Relaxed structures from a DFT study of these cases:
- H2 adsorbed on methylated amorphous SiO2 (a model of SiOCH), with 2.8 Si-CH3 and 1.4 OH per nm², carrying the product of O-H* + Ru(PhEt)(Et-chd) → O-Ru(PhEt)(Et-chd·H)*
- the reaction Ru(PhEt)(Et-chd·H)* + H2 → RuH(PhEt)(Et-chd·H)* + H* (with that H on an atom that held the fragment) on methylated amorphous SiO2 (a model of SiOCH), with 2.8 Si-CH3 and 1.4 OH per nm², carrying the product of O-H* + Ru(PhEt)(Et-chd) → O-Ru(PhEt)(Et-chd·H)*
- the reaction Ru(PhEt)(Et-chd·H)* + H2 → Ru(Et-chd·H)(H2)* + PhEt (with further changes of bonds) on methylated amorphous SiO2 (a model of SiOCH), with 2.8 Si-CH3 and 1.4 OH per nm², carrying the product of O-H* + Ru(PhEt)(Et-chd) → O-Ru(PhEt)(Et-chd·H)*
- the reaction Ru(PhEt)(Et-chd·H)* + H2 → RuH(PhEt)* + Et-chd·H2 on methylated amorphous SiO2 (a model of SiOCH), with 2.8 Si-CH3 and 1.4 OH per nm², carrying the product of O-H* + Ru(PhEt)(Et-chd) → O-Ru(PhEt)(Et-chd·H)*

They can include metastable forms and reference structures, such as a clean host or a free molecule. Learned potentials proposed many of the starting structures, and made any amorphous part.

A slab (C20H42O56RuSi29), relaxed in r2SCAN+rVV10 with the first 34 atoms held:
148
Lattice="12.0481 0 0 -0.1842 12.0409 0 0 0 30" pbc="T T F"
H 6.495 8.504 6
H 1.397 2.37 6.221
H 5.891 4.253 6.189
H 11.44 11.547 6.236
O 0.269 11.59 6.618
O 0.771 2.226 6.933
O 8.161 3.645 7.092
H 10.634 4.226 7.212
Si 6.606 3.958 7.436
Si 6.571 8.685 7.449
Si 0.771 0.764 7.654
O 7.192 10.182 7.744
H 2.94 4.14 7.884
Si 9.444 3.98 8.027
O 5.941 2.668 8.148
O 7.549 7.546 8.092
O 5.076 8.57 8.086
O 2.237 0.405 8.21
O 6.488 5.182 8.481
O 9.145 0.083 8.704
O 11.695 0.874 8.784
O 9.067 5.368 8.81
O 3.884 10.753 8.875
O 9.703 2.679 8.951
Si 7.654 6.183 8.968
Si 7.948 10.878 9
Si 3.326 0.06 9.346
Si 10.2 1.178 9.301
Si 4.285 9.267 9.312
O 8.806 9.659 9.647
O 2.968 8.441 9.835
O 6.863 11.426 10.101
O 5.329 9.28 10.562
O 2.308 11.819 10.685
Si 3.017 4.294 9.331
O 3.023 5.891 9.458
O 4.476 1.161 9.663
Si 5.371 2.513 9.671
O 4.384 3.741 9.993
O 1.801 3.605 10.155
O 7.303 6.465 10.513
Si 2.851 7.019 10.569
O 6.547 2.632 10.805
O 10.318 1.08 10.906
Si 9.191 9.488 11.219
O 1.402 6.784 11.263
O 11.727 3.232 11.543
O 10.656 10.055 11.5
O 4.131 7.026 11.578
Si 1.293 3.306 11.668
O 9.018 7.969 11.721
Si 7.082 11.469 11.714
O 9.053 3.139 11.906
Si 7.674 7.091 11.946
Si 4.968 8.393 11.911
Si 10.476 2.299 11.964
Si 7.583 2.408 12.039
Si 2 0.296 12.128
O 7.93 0.842 12.056
O 8.144 10.335 12.102
O 1.984 1.931 12.216
O 0.304 11.855 12.324
O 6.405 7.955 12.515
O 1.658 4.574 12.646
Si 1.132 6.119 12.723
O 5.842 11.291 12.739
Si 11.42 10.638 12.801
O 3.986 9.241 12.868
O 7.991 5.955 13.026
O 2.728 11.6 13.247
O 11.659 6.159 13.3
O 0.293 9.38 13.251
O 10.793 1.806 13.452
O 7.049 2.748 13.534
O 1.904 7.158 13.723
H 9.221 3.883 13.775
Si 3.351 10.273 13.945
O 10.421 11.248 13.928
Si 1.124 8.482 14.304
Si 5.947 11.249 14.4
H 7.065 9.114 14.53
Si 10.379 0.717 14.604
Si 8.475 5.778 14.569
O 9.136 4.287 14.65
O 8.775 1.007 14.795
H 8.253 10.389 14.759
Si 7.39 1.854 14.894
Si 11.27 6.505 14.879
O 9.679 6.83 14.94
O 2.272 9.468 14.864
O 4.513 10.721 14.949
O 6.234 0.713 14.96
C 7.237 10.083 14.999
H 1.567 0.727 15.26
O 0.028 7.879 15.337
H 6.193 5.52 15.422
H 11.39 4.195 15.691
C 7.079 6.082 15.723
H 6.823 7.144 15.706
O 11.192 0.912 15.93
H 0.862 5.071 15.961
C 11.82 5.152 15.986
H 7.132 9.962 16.08
H 3.018 0.748 16.245
C 1.921 0.777 16.289
H 0.76 2.6 16.274
C 7.238 2.772 16.482
H 6.38 3.445 16.473
H 1.318 10.652 16.563
H 8.134 3.337 16.728
H 9.605 9.63 16.713
H 7.329 5.815 16.751
H 8.444 11.826 16.756
C 1.41 2.066 16.961
H 11.53 5.356 17.018
C 1.261 11.616 17.054
H 2.254 2.726 17.208
H 7.053 2.028 17.261
C 9.744 10.307 17.546
H 11.901 8.568 17.569
C 9.063 11.542 17.596
Ru 11.273 12.04 17.789
H 9.761 7.425 18.07
C 0.658 1.723 18.234
H 11.252 3.289 18.178
H 1.383 4.494 18.44
C 11.441 8.717 18.547
C 1.266 11.637 18.454
C 9.432 0.441 18.632
H 8.92 1.393 18.612
C 10.688 10.015 18.557
C 12.001 2.899 18.875
H 11.077 6.611 18.924
C 10.511 7.541 18.856
H 1.362 10.708 19.005
C 1.602 0.928 19.137
H 2.639 1.305 19.17
C 0.906 4.022 19.299
H 0.195 8.755 19.288
C 10.336 0.118 19.679
C 10.824 10.924 19.653
H 11.459 2.564 19.764
H 9.987 7.689 19.803
H 1.696 3.638 19.949
H 0.372 4.797 19.854
H 1.232 0.88 20.166
H 11.537 10.693 20.436
H 10.498 0.802 20.502

A slab (C20H44O56RuSi29), relaxed in r2SCAN+rVV10 with the first 34 atoms held:
150
Lattice="12.0481 0 0 -0.1842 12.0409 0 0 0 30" pbc="T T F"
H 6.495 8.504 6
H 1.397 2.37 6.221
H 5.891 4.253 6.189
H 11.44 11.547 6.236
O 0.269 11.59 6.618
O 0.771 2.226 6.933
O 8.161 3.645 7.092
H 10.634 4.226 7.212
Si 6.606 3.958 7.436
Si 6.571 8.685 7.449
Si 0.771 0.764 7.654
O 7.192 10.182 7.744
H 2.94 4.14 7.884
Si 9.444 3.98 8.027
O 5.941 2.668 8.148
O 7.549 7.546 8.092
O 5.076 8.57 8.086
O 2.237 0.405 8.21
O 6.488 5.182 8.481
O 9.145 0.083 8.704
O 11.695 0.874 8.784
O 9.067 5.368 8.81
O 3.884 10.753 8.875
O 9.703 2.679 8.951
Si 7.654 6.183 8.968
Si 7.948 10.878 9
Si 3.326 0.06 9.346
Si 10.2 1.178 9.301
Si 4.285 9.267 9.312
O 8.806 9.659 9.647
O 2.968 8.441 9.835
O 6.863 11.426 10.101
O 5.329 9.28 10.562
O 2.308 11.819 10.685
Si 3.017 4.294 9.331
O 3.021 5.891 9.459
O 4.476 1.162 9.664
Si 5.371 2.513 9.672
O 4.384 3.741 9.993
O 1.801 3.605 10.156
O 7.303 6.465 10.514
Si 2.85 7.019 10.57
O 6.547 2.633 10.805
O 10.32 1.081 10.906
Si 9.192 9.488 11.218
O 1.403 6.785 11.268
O 11.727 3.233 11.547
O 10.658 10.054 11.498
O 4.131 7.027 11.579
Si 1.294 3.307 11.669
O 9.018 7.969 11.722
Si 7.082 11.469 11.713
O 9.054 3.139 11.907
Si 7.674 7.091 11.946
Si 4.968 8.393 11.912
Si 10.477 2.299 11.965
Si 7.584 2.408 12.038
Si 2.001 0.297 12.128
O 7.931 0.843 12.054
O 8.145 10.336 12.102
O 1.985 1.932 12.217
O 0.306 11.855 12.326
O 6.405 7.957 12.515
O 1.662 4.574 12.647
Si 1.135 6.119 12.727
O 5.843 11.291 12.739
Si 11.421 10.636 12.799
O 3.985 9.241 12.868
O 7.99 5.957 13.027
O 0.295 9.378 13.247
O 2.731 11.602 13.246
O 11.663 6.155 13.308
O 10.794 1.803 13.453
O 7.05 2.748 13.534
O 1.907 7.16 13.725
H 9.221 3.886 13.774
Si 3.352 10.275 13.945
O 10.421 11.244 13.925
Si 1.126 8.485 14.304
Si 5.948 11.25 14.4
H 7.065 9.115 14.532
Si 10.377 0.713 14.602
O 9.14 4.291 14.649
Si 8.477 5.781 14.57
O 8.773 1.004 14.79
H 8.254 10.39 14.76
Si 7.39 1.854 14.894
Si 11.271 6.51 14.884
O 9.68 6.835 14.938
O 2.271 9.473 14.864
O 4.515 10.721 14.949
O 6.233 0.714 14.961
C 7.237 10.085 15
H 1.555 0.684 15.267
O 0.028 7.885 15.337
H 6.196 5.527 15.429
H 11.368 4.211 15.735
C 7.084 6.084 15.73
H 6.833 7.146 15.72
O 11.186 0.904 15.93
H 0.853 5.071 15.978
C 11.813 5.167 16.008
H 7.131 9.965 16.081
H 3.01 0.708 16.246
C 1.914 0.744 16.294
H 0.772 2.581 16.254
C 7.243 2.773 16.48
H 6.389 3.451 16.471
H 1.303 10.626 16.6
H 8.141 3.335 16.725
H 9.568 9.65 16.722
H 7.339 5.809 16.755
H 8.42 11.853 16.773
C 1.414 2.047 16.95
H 11.533 5.398 17.038
C 1.246 11.598 17.075
H 2.263 2.7 17.194
H 7.056 2.032 17.262
H 11.805 8.545 17.552
C 9.713 10.325 17.557
C 9.041 11.565 17.611
Ru 11.444 0.001 17.794
H 11.268 3.3 18.115
C 0.652 1.724 18.223
H 9.676 7.438 18.199
H 1.425 4.467 18.433
C 11.397 8.719 18.549
C 1.248 11.639 18.475
C 9.422 0.464 18.645
H 8.917 1.419 18.627
C 10.657 10.023 18.564
C 11.992 2.911 18.839
C 10.475 7.558 18.933
H 11.035 6.624 18.978
H 1.338 10.718 19.04
C 1.586 0.938 19.142
H 9.283 4.344 19.129
H 2.624 1.31 19.178
H 0.189 8.766 19.246
C 0.895 4.029 19.279
H 8.674 4.627 19.447
C 10.331 0.133 19.686
H 11.42 2.591 19.715
C 10.805 10.931 19.659
H 0.348 4.83 19.783
H 10.014 7.723 19.909
H 1.642 3.65 19.981
H 1.209 0.904 20.17
H 11.519 10.693 20.438
H 10.505 0.816 20.507

A slab (C20H44O56RuSi29), relaxed in r2SCAN+rVV10 with the first 34 atoms held:
150
Lattice="12.0481 0 0 -0.1842 12.0409 0 0 0 30" pbc="T T F"
H 6.495 8.504 6
H 1.397 2.37 6.221
H 5.891 4.253 6.189
H 11.44 11.547 6.236
O 0.269 11.59 6.618
O 0.771 2.226 6.933
O 8.161 3.645 7.092
H 10.634 4.226 7.212
Si 6.606 3.958 7.436
Si 6.571 8.685 7.449
Si 0.771 0.764 7.654
O 7.192 10.182 7.744
H 2.94 4.14 7.884
Si 9.444 3.98 8.027
O 5.941 2.668 8.148
O 7.549 7.546 8.092
O 5.076 8.57 8.086
O 2.237 0.405 8.21
O 6.488 5.182 8.481
O 9.145 0.083 8.704
O 11.695 0.874 8.784
O 9.067 5.368 8.81
O 3.884 10.753 8.875
O 9.703 2.679 8.951
Si 7.654 6.183 8.968
Si 7.948 10.878 9
Si 3.326 0.06 9.346
Si 10.2 1.178 9.301
Si 4.285 9.267 9.312
O 8.806 9.659 9.647
O 2.968 8.441 9.835
O 6.863 11.426 10.101
O 5.329 9.28 10.562
O 2.308 11.819 10.685
Si 3.018 4.293 9.33
O 3.026 5.891 9.449
O 4.475 1.161 9.662
Si 5.369 2.512 9.668
O 4.384 3.74 9.993
O 1.801 3.605 10.155
O 7.308 6.465 10.514
Si 2.852 7.016 10.563
O 6.549 2.623 10.794
O 10.314 1.082 10.908
O 1.399 6.779 11.25
Si 9.191 9.495 11.222
O 11.726 3.229 11.54
O 10.644 10.082 11.526
O 4.135 7.019 11.57
Si 1.293 3.305 11.666
O 9.024 7.974 11.719
Si 7.076 11.467 11.713
O 9.043 3.141 11.896
Si 7.682 7.093 11.945
Si 4.971 8.385 11.907
Si 10.468 2.307 11.962
Si 7.576 2.407 12.033
Si 2.002 0.295 12.131
O 7.92 0.839 12.074
O 8.136 10.333 12.103
O 1.99 1.932 12.215
O 0.304 11.868 12.345
O 6.408 7.952 12.513
O 1.654 4.575 12.643
Si 1.125 6.12 12.711
O 5.832 11.271 12.728
Si 11.4 10.668 12.832
O 3.982 9.227 12.859
O 8.008 5.961 13.026
O 2.734 11.59 13.244
O 11.653 6.163 13.292
O 0.258 9.404 13.294
O 10.771 1.834 13.46
O 7.023 2.764 13.515
O 1.894 7.169 13.701
H 9.198 3.874 13.79
Si 3.356 10.26 13.938
O 10.406 11.298 13.957
Si 1.116 8.483 14.305
Si 5.95 11.236 14.388
H 7.129 9.13 14.536
Si 10.355 0.771 14.634
Si 8.475 5.781 14.574
O 9.111 4.281 14.663
H 8.273 10.444 14.772
O 6.218 0.706 14.926
O 8.755 1.087 14.85
Si 7.335 1.885 14.89
Si 11.282 6.49 14.88
O 2.279 9.454 14.856
O 4.523 10.695 14.943
O 9.692 6.813 14.958
C 7.264 10.107 15.001
H 1.494 0.813 15.162
O 0.037 7.863 15.347
H 6.207 5.496 15.458
H 11.446 4.169 15.643
H 6.77 7.162 15.603
C 7.068 6.117 15.708
H 0.911 5.062 15.897
O 11.168 0.984 15.959
C 11.869 5.124 15.952
H 2.997 0.727 16.064
H 7.15 9.99 16.082
C 1.906 0.796 16.169
H 0.796 2.644 16.326
C 6.982 2.819 16.434
H 5.953 3.182 16.39
H 1.204 10.683 16.363
H 7.649 3.648 16.632
H 7.326 5.95 16.754
H 9.613 9.677 16.782
C 1.49 2.068 16.932
C 1.24 11.618 16.903
H 8.461 11.879 16.878
H 10.012 2.78 16.979
H 11.6 5.291 16.997
H 2.37 2.698 17.125
H 7.037 2.114 17.268
H 9.668 3.342 17.326
H -0.101 8.616 17.541
C 9.787 10.353 17.61
C 9.113 11.587 17.691
Ru 11.521 0.037 17.8
H 9.825 7.468 18.114
C 0.842 1.692 18.251
C 1.355 11.561 18.297
H 11.555 3.357 18.448
H 1.78 4.386 18.517
C 11.522 8.76 18.536
C 10.775 10.061 18.58
C 9.52 0.478 18.731
H 9.005 1.427 18.738
H 1.444 10.602 18.794
H 11.177 6.653 18.907
C 10.605 7.581 18.87
C 1.817 0.804 19.023
H 2.871 1.129 18.979
C 0.291 2.87 19.029
H 0.302 8.789 19.248
C 1.358 3.907 19.402
C 10.463 0.153 19.739
C 10.958 10.964 19.676
H 10.119 7.719 19.838
H 11.873 2.515 19.953
H 2.18 3.45 19.959
H 0.929 4.691 20.031
H 1.537 0.724 20.079
H 11.705 10.729 20.426
H 10.653 0.835 20.557

A slab (C20H42O56RuSi29), relaxed in r2SCAN+rVV10 with the first 34 atoms held:
148
Lattice="12.0481 0 0 -0.1842 12.0409 0 0 0 30" pbc="T T F"
H 6.495 8.504 6
H 1.397 2.37 6.221
H 5.891 4.253 6.189
H 11.44 11.547 6.236
O 0.269 11.59 6.618
O 0.771 2.226 6.933
O 8.161 3.645 7.092
H 10.634 4.226 7.212
Si 6.606 3.958 7.436
Si 6.571 8.685 7.449
Si 0.771 0.764 7.654
O 7.192 10.182 7.744
H 2.94 4.14 7.884
Si 9.444 3.98 8.027
O 5.941 2.668 8.148
O 7.549 7.546 8.092
O 5.076 8.57 8.086
O 2.237 0.405 8.21
O 6.488 5.182 8.481
O 9.145 0.083 8.704
O 11.695 0.874 8.784
O 9.067 5.368 8.81
O 3.884 10.753 8.875
O 9.703 2.679 8.951
Si 7.654 6.183 8.968
Si 7.948 10.878 9
Si 3.326 0.06 9.346
Si 10.2 1.178 9.301
Si 4.285 9.267 9.312
O 8.806 9.659 9.647
O 2.968 8.441 9.835
O 6.863 11.426 10.101
O 5.329 9.28 10.562
O 2.308 11.819 10.685
Si 3.021 4.294 9.327
O 3.036 5.891 9.446
O 4.476 1.161 9.662
Si 5.37 2.511 9.672
O 4.384 3.739 9.993
O 1.801 3.606 10.145
O 7.297 6.466 10.51
Si 2.852 7.015 10.559
O 6.537 2.626 10.812
O 10.312 1.081 10.906
O 1.396 6.773 11.236
Si 9.175 9.493 11.229
O 11.723 3.23 11.523
O 4.126 7.024 11.577
O 10.625 10.075 11.558
Si 1.289 3.301 11.653
O 9.01 7.969 11.722
Si 7.068 11.477 11.715
Si 10.462 2.313 11.949
O 9.039 3.15 11.883
Si 7.669 7.087 11.943
Si 4.967 8.389 11.909
Si 7.578 2.408 12.043
Si 1.992 0.293 12.126
O 7.933 0.843 12.058
O 8.113 10.328 12.106
O 1.986 1.929 12.204
O 0.288 11.874 12.317
O 6.4 7.949 12.515
O 1.649 4.567 12.634
Si 1.118 6.111 12.693
O 5.82 11.318 12.734
Si 11.411 10.669 12.84
O 3.993 9.239 12.87
O 7.979 5.942 13.015
O 11.64 6.16 13.257
O 0.297 9.417 13.287
O 2.695 11.573 13.252
O 10.761 1.845 13.446
O 7.057 2.746 13.543
O 1.89 7.15 13.689
H 9.214 3.879 13.78
Si 3.344 10.256 13.951
O 10.469 11.303 14.006
Si 1.123 8.466 14.298
Si 5.927 11.267 14.397
H 6.999 9.114 14.519
Si 10.377 0.79 14.638
Si 8.46 5.777 14.56
O 9.127 4.29 14.652
H 8.223 10.361 14.707
O 8.763 0.998 14.819
Si 11.252 6.486 14.839
H 1.33 1.72 14.913
Si 7.385 1.856 14.912
O 9.667 6.834 14.908
O 2.297 9.409 14.875
O 6.217 0.727 14.966
C 7.206 10.082 14.976
O 4.495 10.738 14.95
O 0.02 7.848 15.316
H 6.185 5.513 15.421
H 1.175 11.342 15.359
H 11.456 4.149 15.545
H 2.931 1.485 15.602
C 7.066 6.085 15.714
H 6.803 7.145 15.686
C 1.857 1.421 15.818
C 11.788 5.114 15.926
O 11.155 1.115 15.964
H 0.829 5.108 16.011
H 7.123 9.969 16.06
C 1.37 12.03 16.167
C 7.243 2.777 16.499
H 6.384 3.448 16.504
H 10.505 9.182 16.646
H 8.929 11.109 16.594
H 0.579 2.891 16.738
H 8.141 3.342 16.733
H 7.321 5.832 16.744
H 11.377 5.237 16.93
C 1.471 2.331 16.997
H 2.273 3.054 17.218
H 7.074 2.031 17.28
C 10.523 9.936 17.422
C 9.624 10.999 17.413
C 1.795 11.527 17.395
H 0.848 8.567 17.472
H 2.024 10.476 17.514
Ru 11.695 11.961 17.542
H 3.365 0.976 18.23
C 1.2 1.479 18.213
C 2.376 0.519 18.412
H 9.132 0.794 18.366
H 10.991 7.248 18.416
C 11.55 9.931 18.413
C 9.623 11.993 18.439
C 0.472 8.788 18.472
H 11.957 4.046 18.65
H 10.854 2.7 18.873
C 11.839 7.54 19.038
H 0.49 6.702 19.072
H 1.326 9.061 19.098
C 11.713 3.215 19.311
H 2.385 0.097 19.421
C 0.853 2.271 19.455
C 11.539 10.907 19.459
C 10.558 11.927 19.476
H 1.742 2.863 19.73
H 11.467 7.716 20.05
H 0.249 10.865 20.231
H 10.748 0.64 20.251
H 0.698 1.586 20.295
H 11.415 3.635 20.275

A slab (C20H44O56RuSi29), relaxed in r2SCAN+rVV10 with the first 34 atoms held:
150
Lattice="12.0481 0 0 -0.1842 12.0409 0 0 0 30" pbc="T T F"
H 6.495 8.504 6
H 1.397 2.37 6.221
H 5.891 4.253 6.189
H 11.44 11.547 6.236
O 0.269 11.59 6.618
O 0.771 2.226 6.933
O 8.161 3.645 7.092
H 10.634 4.226 7.212
Si 6.606 3.958 7.436
Si 6.571 8.685 7.449
Si 0.771 0.764 7.654
O 7.192 10.182 7.744
H 2.94 4.14 7.884
Si 9.444 3.98 8.027
O 5.941 2.668 8.148
O 7.549 7.546 8.092
O 5.076 8.57 8.086
O 2.237 0.405 8.21
O 6.488 5.182 8.481
O 9.145 0.083 8.704
O 11.695 0.874 8.784
O 9.067 5.368 8.81
O 3.884 10.753 8.875
O 9.703 2.679 8.951
Si 7.654 6.183 8.968
Si 7.948 10.878 9
Si 3.326 0.06 9.346
Si 10.2 1.178 9.301
Si 4.285 9.267 9.312
O 8.806 9.659 9.647
O 2.968 8.441 9.835
O 6.863 11.426 10.101
O 5.329 9.28 10.562
O 2.308 11.819 10.685
Si 3.017 4.294 9.331
O 3.021 5.891 9.459
O 4.476 1.162 9.663
Si 5.371 2.513 9.671
O 4.384 3.741 9.993
O 1.802 3.605 10.156
O 7.304 6.465 10.514
Si 2.85 7.019 10.57
O 6.547 2.633 10.805
O 10.319 1.081 10.906
Si 9.192 9.488 11.218
O 1.403 6.785 11.268
O 11.727 3.234 11.545
O 10.657 10.056 11.499
O 4.131 7.027 11.579
Si 1.294 3.307 11.669
O 9.018 7.97 11.722
Si 7.082 11.47 11.713
O 9.053 3.14 11.906
Si 7.674 7.091 11.946
Si 4.968 8.393 11.911
Si 10.477 2.3 11.964
Si 7.583 2.409 12.038
Si 2.001 0.297 12.128
O 7.93 0.843 12.055
O 8.145 10.336 12.102
O 1.985 1.932 12.217
O 0.306 11.855 12.326
O 6.406 7.957 12.515
O 1.661 4.574 12.647
Si 1.134 6.119 12.727
O 5.843 11.29 12.739
Si 11.421 10.637 12.8
O 3.986 9.241 12.868
O 7.991 5.957 13.027
O 0.294 9.379 13.248
O 2.732 11.602 13.246
O 11.662 6.156 13.308
O 10.793 1.805 13.452
O 7.05 2.748 13.534
O 1.906 7.16 13.725
H 9.222 3.886 13.774
Si 3.353 10.274 13.945
O 10.422 11.247 13.927
Si 1.126 8.485 14.304
Si 5.949 11.249 14.4
H 7.067 9.115 14.534
Si 10.378 0.716 14.603
O 9.14 4.291 14.65
Si 8.476 5.781 14.57
O 8.774 1.006 14.792
H 8.255 10.392 14.761
Si 7.39 1.854 14.894
Si 11.271 6.51 14.884
O 9.68 6.835 14.939
O 2.272 9.472 14.864
O 4.515 10.72 14.949
O 6.233 0.714 14.96
C 7.239 10.086 15.001
H 1.553 0.693 15.256
O 0.028 7.885 15.338
H 6.197 5.522 15.428
H 11.36 4.213 15.743
C 7.083 6.083 15.728
H 6.828 7.145 15.715
O 11.188 0.912 15.929
H 0.853 5.063 15.967
C 11.814 5.167 16.007
H 7.133 9.967 16.082
H 3.012 0.715 16.228
H 0.774 2.589 16.249
C 1.917 0.752 16.281
C 7.239 2.773 16.48
H 6.38 3.445 16.472
H 1.304 10.634 16.586
H 8.133 3.342 16.724
H 9.581 9.65 16.73
H 7.337 5.812 16.754
H 8.428 11.849 16.775
C 1.42 2.054 16.94
H 11.547 5.404 17.039
C 1.251 11.605 17.063
H 2.271 2.707 17.181
H 7.058 2.031 17.262
H 11.84 8.565 17.562
C 9.726 10.328 17.562
C 9.05 11.566 17.613
Ru 11.453 0.009 17.792
H 11.28 3.308 18.124
C 0.665 1.729 18.218
H 9.714 7.441 18.178
H 1.438 4.475 18.422
C 1.259 11.644 18.463
C 9.431 0.469 18.643
H 8.924 1.423 18.622
C 11.42 8.733 18.555
C 10.673 10.033 18.568
C -0.038 2.917 18.84
C 10.501 7.565 18.923
H 11.068 6.635 18.974
H 1.352 10.721 19.025
C 1.603 0.941 19.13
H 9.273 4.413 19.054
H 2.642 1.313 19.16
C 0.918 4.034 19.273
H 0.205 8.782 19.262
H 8.675 4.628 19.44
C 10.34 0.144 19.685
H 11.447 2.596 19.721
C 10.818 10.944 19.661
H 0.377 4.833 19.786
H 10.025 7.724 19.893
H 1.674 3.653 19.965
H 1.232 0.907 20.16
H 11.535 10.712 20.441
H 10.512 0.83 20.504

A slab (C20H44O56RuSi29), relaxed in r2SCAN+rVV10 with the first 34 atoms held:
150
Lattice="12.0481 0 0 -0.1842 12.0409 0 0 0 30" pbc="T T F"
H 6.495 8.504 6
H 1.397 2.37 6.221
H 5.891 4.253 6.189
H 11.44 11.547 6.236
O 0.269 11.59 6.618
O 0.771 2.226 6.933
O 8.161 3.645 7.092
H 10.634 4.226 7.212
Si 6.606 3.958 7.436
Si 6.571 8.685 7.449
Si 0.771 0.764 7.654
O 7.192 10.182 7.744
H 2.94 4.14 7.884
Si 9.444 3.98 8.027
O 5.941 2.668 8.148
O 7.549 7.546 8.092
O 5.076 8.57 8.086
O 2.237 0.405 8.21
O 6.488 5.182 8.481
O 9.145 0.083 8.704
O 11.695 0.874 8.784
O 9.067 5.368 8.81
O 3.884 10.753 8.875
O 9.703 2.679 8.951
Si 7.654 6.183 8.968
Si 7.948 10.878 9
Si 3.326 0.06 9.346
Si 10.2 1.178 9.301
Si 4.285 9.267 9.312
O 8.806 9.659 9.647
O 2.968 8.441 9.835
O 6.863 11.426 10.101
O 5.329 9.28 10.562
O 2.308 11.819 10.685
Si 3.016 4.297 9.333
O 3.005 5.893 9.473
O 4.475 1.164 9.664
Si 5.372 2.515 9.675
O 4.387 3.747 9.99
O 1.804 3.602 10.157
O 7.293 6.47 10.509
Si 2.841 7.024 10.582
O 6.539 2.631 10.822
O 10.321 1.08 10.904
Si 9.194 9.482 11.216
O 1.401 6.795 11.298
O 11.727 3.241 11.539
O 10.668 10.032 11.483
O 4.126 7.032 11.587
Si 1.293 3.31 11.669
O 9.013 7.965 11.721
Si 7.089 11.47 11.714
O 9.054 3.145 11.892
Si 7.665 7.092 11.942
Si 4.967 8.398 11.913
Si 10.476 2.305 11.953
Si 7.59 2.408 12.046
Si 1.998 0.301 12.126
O 7.939 0.843 12.056
O 8.155 10.339 12.099
O 1.983 1.934 12.217
O 0.301 11.859 12.304
O 6.403 7.963 12.516
O 1.662 4.573 12.653
O 5.852 11.294 12.743
Si 1.136 6.116 12.756
Si 11.435 10.627 12.775
O 3.986 9.253 12.865
O 7.97 5.946 13.014
O 0.332 9.385 13.22
O 2.717 11.609 13.256
O 10.79 1.804 13.437
O 11.671 6.139 13.358
O 7.092 2.739 13.558
H 9.248 3.908 13.765
O 1.907 7.156 13.756
Si 3.356 10.284 13.943
O 10.428 11.227 13.899
Si 1.13 8.496 14.306
Si 5.958 11.249 14.406
H 7.052 9.099 14.549
Si 10.414 0.698 14.582
O 9.183 4.326 14.635
Si 8.473 5.794 14.553
H 8.252 10.372 14.725
O 8.815 0.977 14.821
Si 7.435 1.836 14.914
Si 11.239 6.558 14.908
O 9.648 6.889 14.897
O 2.285 9.472 14.868
O 4.516 10.737 14.948
O 6.266 0.709 14.974
C 7.241 10.075 14.997
H 1.642 1.214 15.169
O 0.004 7.939 15.331
H 6.217 5.445 15.438
C 7.077 6.056 15.717
H 6.772 7.104 15.679
O 11.281 0.882 15.873
H 11.249 4.333 15.941
C 11.712 5.295 16.147
H 7.167 9.973 16.083
C 1.996 1.228 16.199
H 3.078 1.406 16.157
H 0.749 5.168 16.17
H 9.994 9.641 16.17
H 1.799 11.046 16.269
H 0.506 2.776 16.363
C 7.32 2.75 16.505
H 6.421 3.364 16.558
H 8.192 3.37 16.696
H 7.351 5.826 16.747
H 8.671 11.663 16.814
C 1.582 11.934 16.845
C 1.263 2.324 16.994
H 11.399 5.623 17.142
C 10.155 10.119 17.127
H 7.244 1.995 17.293
H 1.966 3.111 17.3
H 2.598 8.397 17.326
C 9.386 11.252 17.515
Ru 11.567 11.889 17.621
H 11.789 8.836 17.686
H 2.492 7.835 17.802
C 11.169 9.674 17.98
C 0.613 1.726 18.229
C 1.613 11.822 18.24
H 10.956 3.01 18.295
H 1.899 10.881 18.693
C 9.615 11.94 18.713
H 0.882 4.506 18.758
H 9.221 0.778 18.964
C 1.709 1.046 19.049
C 11.752 2.68 18.972
H 2.656 1.61 19.116
C 11.403 10.321 19.231
C 0.434 3.9 19.545
C 10.668 11.486 19.562
H 1.098 9.178 19.692
H 11.263 2.158 19.802
H 1.379 0.832 20.071
H 11.795 4.537 20.107
H 1.233 3.593 20.224
C 0.316 9.73 20.218
H 10.876 11.993 20.497
H 11.15 7.973 20.615
H 0.805 10.525 20.789
C 11.628 8.783 21.169
H 10.85 9.312 21.723
H 0.272 8.342 21.888
